Relaxed point defects in NiNbLiO4 (P4322)

Each is one defect in a periodic cell, named by the atoms that it adds and removes. Nearby atoms may have rearranged, and its site needn't be the most stable one. Unless it was free, the lattice is the bulk crystal's, which may come from another functional.

One O vacancy (Li16Nb16Ni16O63), relaxed in r2SCAN+U:
111
Lattice="6.0523 6.0523 -8.4354 6.0523 -6.0523 -8.4354 -6.0523 -6.0523 -8.4354" pbc="T T T"
Li 4.391 -4.502 -22.06
O 4.479 -6.179 -21.06
O 4.452 -2.929 -20.948
Li 7.583 -4.485 -20.078
O 3.142 -7.646 -19.121
Ni 4.554 -6.055 -18.985
Nb 4.717 -3.04 -18.977
O 5.927 -1.576 -19.033
O 9.187 -1.585 -19.041
O 5.919 -4.506 -18.95
O 3.145 -4.48 -18.834
Li 1.505 -7.564 -17.994
Li 1.537 -1.559 -17.951
Li 7.556 -1.534 -17.869
O 4.475 -3.159 -17.006
O 4.504 -5.929 -16.913
Ni 6.056 -4.573 -16.873
Ni 0.031 -10.674 -16.802
O 1.498 -9.251 -16.825
O 1.564 -5.94 -16.815
Nb 3.034 -4.732 -16.848
Ni 0.003 -4.58 -16.844
O 1.585 -3.15 -16.752
O 7.626 -3.157 -16.721
Li 4.524 -1.577 -15.795
Li 10.547 -1.548 -15.825
Nb 1.523 -8.896 -14.954
O 2.905 -4.463 -14.902
O 0.164 -4.462 -14.792
O 6.172 -4.516 -14.789
Nb 1.338 -2.94 -14.799
O 0.122 -1.493 -14.757
Ni 7.532 -0.009 -14.764
Ni 1.357 0.192 -14.832
O 0.11 -7.658 -14.737
Ni 1.494 -6.012 -14.734
Nb 7.372 -3.053 -14.75
O 6.187 -1.569 -14.724
O 2.97 -7.598 -14.597
O 2.91 -1.6 -14.623
O 8.95 -1.591 -14.622
Li 4.491 -4.566 -13.671
Li -1.51 -4.522 -13.718
Li 4.495 1.534 -13.702
O 1.607 -8.926 -12.799
O 1.552 -2.871 -12.803
O 7.627 -2.913 -12.782
Ni -0.009 -7.585 -12.685
O 1.524 -6.16 -12.688
Ni -0.008 -1.462 -12.676
Ni 6.026 -1.496 -12.655
Nb 2.981 -1.306 -12.658
Nb 9.063 -1.342 -12.662
O 1.533 -0.084 -12.745
O 7.595 -0.143 -12.685
O -1.556 -6.209 -12.64
O 4.454 -6.239 -12.583
O 4.481 -0.136 -12.623
Nb 2.922 -7.423 -12.516
O -1.581 -2.901 -12.525
O 4.449 -2.91 -12.512
O 4.45 3.125 -12.473
Li 1.533 -4.481 -11.617
Li 7.593 1.522 -11.589
O -2.898 -7.636 -10.683
O 3.119 -1.574 -10.696
Ni -1.457 -6.067 -10.582
Nb 4.711 -3.051 -10.558
Nb -1.324 -3.022 -10.561
O -0.133 -1.551 -10.592
O 5.893 -1.559 -10.585
O 5.91 4.481 -10.564
Ni 4.566 -6.06 -10.528
O -0.126 -4.494 -10.517
O 5.906 -4.503 -10.512
Ni 4.543 -0.018 -10.541
O 5.935 1.52 -10.488
Nb 4.749 2.985 -10.537
O -2.884 -4.501 -10.434
O 3.136 -4.481 -10.398
O 3.143 1.577 -10.398
Li 1.538 -1.536 -9.487
O -1.6 -3.16 -8.59
O 4.455 -3.157 -8.565
O 4.475 2.883 -8.558
O -1.508 -5.971 -8.49
Nb -2.971 -4.804 -8.482
O 4.491 0.12 -8.457
O -4.467 -5.956 -8.444
O 1.564 -5.907 -8.391
O 4.512 -5.917 -8.438
Nb 3.048 -4.707 -8.423
Ni 0.017 -4.561 -8.445
O 1.553 0.127 -8.392
Nb 3.028 1.325 -8.429
O 1.576 -3.147 -8.285
Li 4.501 -1.559 -7.379
Li -1.488 -1.523 -7.388
O -3.153 -4.437 -6.537
O 2.9 1.574 -6.453
O 0.117 -4.506 -6.365
O 2.897 -4.476 -6.444
Nb 1.317 -3.037 -6.314
O 0.127 -1.562 -6.285
Ni 1.485 -0.013 -6.322
O 2.894 -1.595 -6.183
O 1.567 -2.915 -4.347
Ni -0.039 -1.491 -4.213
Nb 3.011 -1.337 -4.215
O 1.539 -0.145 -4.247
Li 1.528 1.523 -3.154
